Relaxed surfaces of GaMn2B2 (Cmmm)

Miller indices refer to the conventional cell with roughly a = 3.0 Å, b = 11.1 Å, c = 2.9 Å. A slab's termination, or an adsorbate's site, needn't be the most stable one. Unless it was free, the lattice is the bulk crystal's, which may come from another functional.

A (010) slab (16 B, 8 Ga and 16 Mn atoms, net moment 1.7 μB), relaxed in r2SCAN:
40
Lattice="5.9662 0 0 2.9831 6.1083 0 0 0 25.2008" pbc="T T F"
Ga 2.983 3.126 7.094
Ga 2.983 6.036 7.094
Mn 1.492 1.527 8.592
Mn 4.475 1.527 8.592
Mn 4.501 4.581 8.704
Mn 7.431 4.581 8.704
B 2.983 0.011 9.399
B 5.966 3.043 9.399
B 2.983 3.082 9.439
B 2.983 6.08 9.439
B 1.496 0.017 10.301
B 4.471 0.017 10.301
B 1.488 3.038 10.301
B 4.479 3.038 10.301
Mn 2.983 1.53 10.998
Mn 5.966 1.524 10.998
Mn 2.983 4.581 11.101
Mn 5.966 4.581 11.066
Ga 1.504 0.055 12.6
Ga 4.462 0.055 12.6
Ga 1.479 2.999 12.6
Ga 4.487 2.999 12.6
Mn 2.983 4.581 14.1
Mn 5.966 4.581 14.135
Mn 2.983 1.53 14.203
Mn 5.966 1.524 14.203
B 1.496 0.017 14.899
B 4.471 0.017 14.899
B 1.488 3.038 14.899
B 4.479 3.038 14.899
B 2.983 0.011 15.802
B 5.966 3.043 15.802
B 2.983 3.082 15.761
B 2.983 6.08 15.761
Mn 4.501 4.581 16.497
Mn 7.431 4.581 16.497
Mn 1.492 1.527 16.609
Mn 4.475 1.527 16.609
Ga 2.983 3.126 18.107
Ga 2.983 6.036 18.107

A (010) slab (8 B, 4 Ga and 8 Mn atoms), relaxed in r2SCAN with the first 6 atoms held:
20
Lattice="2.9831 0 0 0 6.1083 0 0 0 23.6484" pbc="T T F"
Ga 0 0 11.048
Ga 0 3.054 11.048
Mn 1.492 1.527 12.6
Mn 1.492 4.581 12.6
B 0 0 13.335
B 0 3.054 13.335
Mn 0 1.527 7.146
Mn 0 4.581 7.146
B 1.492 0 7.835
B 1.492 3.054 7.835
B 0 0 8.763
B 0 3.054 8.763
Mn 1.492 1.527 9.479
Mn 1.492 4.581 9.479
B 1.492 0 14.222
B 1.492 3.054 14.222
Mn 0 1.527 14.965
Mn 0 4.581 14.965
Ga 1.492 0 16.62
Ga 1.492 3.054 16.62

A (041) slab (12 B, 6 Ga and 12 Mn atoms, net moment 0.2 μB), relaxed in r2SCAN:
30
Lattice="2.9831 0 0 1.4915 8.1931 0 0 0 25.118" pbc="T T F"
B 2.983 1.475 7.198
Mn 2.983 3.728 7.295
Ga 1.492 5.889 7.31
B 1.492 2.123 7.442
Mn 2.983 8.115 7.581
B 1.492 7.404 9.149
Mn 2.983 1.454 9.41
Ga 1.492 3.638 9.476
Mn 2.983 5.811 9.647
B 2.983 8.014 9.822
B 1.492 5.162 11.209
Mn 1.492 7.376 11.381
Ga 1.492 1.339 11.569
Mn 2.983 3.536 11.669
B 2.983 5.753 11.88
B 1.492 2.887 13.238
Mn 1.492 5.105 13.449
Ga 2.983 7.301 13.55
Mn 2.983 1.265 13.738
B 2.983 3.479 13.909
B 1.492 0.626 15.296
Mn 1.492 2.83 15.471
Ga 2.983 5.002 15.642
Mn 1.492 7.186 15.709
B 2.983 1.237 15.97
Mn 1.492 0.526 17.537
B 2.983 6.517 17.676
Ga 2.983 2.751 17.808
Mn 1.492 4.913 17.823
B 1.492 7.165 17.92

A (061) slab (28 B, 14 Ga and 28 Mn atoms, net moment 0.3 μB), relaxed in r2SCAN:
70
Lattice="2.9831 0 0 0 21.3322 0 0 0 25.2248" pbc="T T F"
Ga 0 18.704 7.114
B 0 1.074 7.611
Mn 0 10.245 7.732
B 1.492 11.812 7.672
Mn 1.492 20.814 7.692
B 1.492 1.666 7.962
B 0 12.415 8.039
Mn 0 3.259 8.12
Mn 1.492 14.018 8.16
Ga 1.492 5.372 8.51
Ga 0 16.142 8.466
B 1.492 9.221 9.032
Mn 0 7.511 9.145
B 0 19.896 9.123
Mn 1.492 18.218 9.245
Mn 0 0.695 9.791
Mn 1.492 11.328 9.846
B 0 9.653 9.851
B 1.492 20.354 9.894
Ga 1.492 2.798 10.266
Ga 0 13.436 10.27
B 1.492 6.529 10.604
B 0 17.229 10.625
Mn 0 4.895 10.825
Mn 1.492 15.566 10.768
Mn 1.492 8.663 11.164
Mn 0 19.375 11.261
B 0 7.019 11.369
B 1.492 17.688 11.405
Ga 1.492 0.152 11.874
Ga 0 10.741 11.921
B 0 14.62 12.206
B 1.492 3.981 12.253
Mn 0 2.296 12.405
Mn 1.492 12.906 12.395
Mn 1.492 6.146 12.83
Mn 0 16.756 12.82
B 0 4.432 13.019
B 1.492 15.071 12.971
Ga 0 8.312 13.304
Ga 1.492 18.9 13.35
B 1.492 1.364 13.82
B 0 12.033 13.856
Mn 0 21.009 13.964
Mn 1.492 10.389 14.061
Mn 0 14.157 14.4
Mn 1.492 3.487 14.457
B 0 1.824 14.6
B 1.492 12.523 14.621
Ga 0 5.616 14.955
Ga 1.492 16.254 14.959
B 1.492 20.031 15.331
Mn 1.492 7.724 15.379
B 0 9.399 15.374
Mn 0 18.357 15.433
Mn 1.492 0.834 15.98
Mn 0 11.541 16.08
B 0 20.488 16.102
B 1.492 9.831 16.193
Ga 1.492 13.681 16.715
Ga 0 2.91 16.759
Mn 1.492 5.034 17.065
Mn 0 15.793 17.105
B 0 6.638 17.186
B 1.492 17.386 17.263
Mn 0 8.807 17.493
Mn 1.492 19.571 17.533
B 1.492 7.24 17.553
B 0 17.978 17.614
Ga 0 0.348 18.11

A (111) slab (24 B, 12 Ga and 24 Mn atoms), relaxed in r2SCAN:
60
Lattice="5.6605 0 0 1.5721 8.3925 0 0 0 25.6294" pbc="T T F"
B 3.544 2.659 7.233
B 4.33 6.856 7.233
Mn 3.787 0.327 7.311
Ga 5.699 2.163 7.324
Mn 4.573 4.523 7.311
Ga 6.485 6.359 7.324
Mn 1.91 3.974 7.834
Mn 2.697 8.17 7.834
B 2.245 1.777 7.868
B 3.031 5.973 7.868
B 2.641 0.672 9.205
B 3.427 4.869 9.205
Mn 3.769 2.609 9.423
Mn 4.555 6.805 9.423
Ga 4.885 0.236 9.655
Ga 5.671 4.433 9.655
Mn 1.101 2.072 9.94
Mn 1.887 6.268 9.94
B 2.213 4.033 10.109
B 2.999 8.23 10.109
B 2.666 2.892 11.335
B 3.452 7.089 11.335
Mn 2.99 0.658 11.469
Mn 3.776 4.854 11.469
Ga 4.881 2.479 11.777
Ga 5.667 6.675 11.777
Mn 0.319 0.094 12.055
Mn 1.105 4.29 12.055
B 1.423 2.059 12.205
B 2.209 6.255 12.205
B 1.879 0.913 13.425
B 2.665 5.109 13.425
Mn 2.983 2.878 13.575
Mn 3.769 7.074 13.575
Ga 4.081 0.492 13.852
Ga 4.867 4.688 13.852
Mn 5.973 2.314 14.16
Mn 6.759 6.51 14.16
B 0.636 0.079 14.294
B 1.422 4.275 14.294
B 1.875 3.134 15.52
B 2.661 7.331 15.52
Mn 2.202 0.899 15.69
Mn 2.988 5.096 15.69
Ga 4.078 2.735 15.974
Ga 4.864 6.931 15.974
Mn 5.194 0.363 16.206
Mn 5.98 4.559 16.206
B 0.661 2.299 16.424
B 1.447 6.495 16.424
B 1.057 1.194 17.762
Mn 2.178 3.194 17.795
B 1.843 5.39 17.762
Mn 2.964 7.39 17.795
Ga 3.264 0.808 18.305
Mn 5.176 2.645 18.318
Ga 4.05 5.004 18.305
Mn 5.962 6.841 18.318
B 5.419 0.312 18.397
B 6.205 4.508 18.397
